Orthorhombic Ti2CdN from first principles

This crystal was built from Zr2ZnN (Cmcm; itself a constructed crystal) by replacing Zn by Cd, then replacing Zr by Ti.

The DFT code relaxed the cell in r2SCAN, with the DFT code's soft PAW datasets, plane waves to 500 eV, Gaussian smearing of 0.1 eV. A copy was also relaxed with PBEsol and the machine-learned potential PET-OMat-S.

Computing times, on virtual CPUs of a shared AMD EPYC server
Method | k-points | One run
r2SCAN | 11×8×11 | 1.8 min on 1 CPU
PBEsol | 11×8×11 | 65 s on 1 CPU
r2SCAN+rVV10 | 11×8×11 | 60 s on 1 CPU
PET-OMat-S | n/a | under 1 s on 1 CPU
One run is the wall time to compute the 8-atom cell from scratch, at fixed geometry with those k-points, plus any analysis of its bands, orbitals and charges, which differs between methods.

The density of states is a broadened average over interpolated bands, and can be 20% or more from the value at the Fermi level itself.

The crystal is orthorhombic (Cmcm). Its primitive cell in extended XYZ format, in Å:
8
Lattice="3.028 0 0 0 0 4.2675 1.514 -8.7263 0" pbc="T T T"
N 3.028 -5.176 3.201
N 1.514 -3.55 1.067
Cd 1.514 -0.823 3.201
Cd 3.028 -7.903 1.067
Ti 1.514 -6.547 3.201
Ti 3.028 -2.18 1.067
Ti 1.514 -3.742 3.201
Ti 3.028 -4.984 1.067

Property | r2SCAN | PBEsol | PET-OMat-S
Formation energy (eV/atom) | −1.072 | −1.091 | −0.997
Volume per atom (Å³) | 14.10 | 13.76 | 14.39
Bulk modulus (GPa) | n/a | 142 | 120
Density of states at E_F (states/eV per atom) | 0.64 | 0.69 | n/a
Shear modulus (GPa) | n/a | 64 | 51
Debye temperature from elasticity (K) | n/a | 430 | 387
Highest phonon at Γ (cm⁻¹) | 607 | 629 | 589

It has no band gap in r2SCAN, and the states at the Fermi level are mainly Ti d.

At 0 K, r2SCAN finds no imaginary vibration at the zone centre.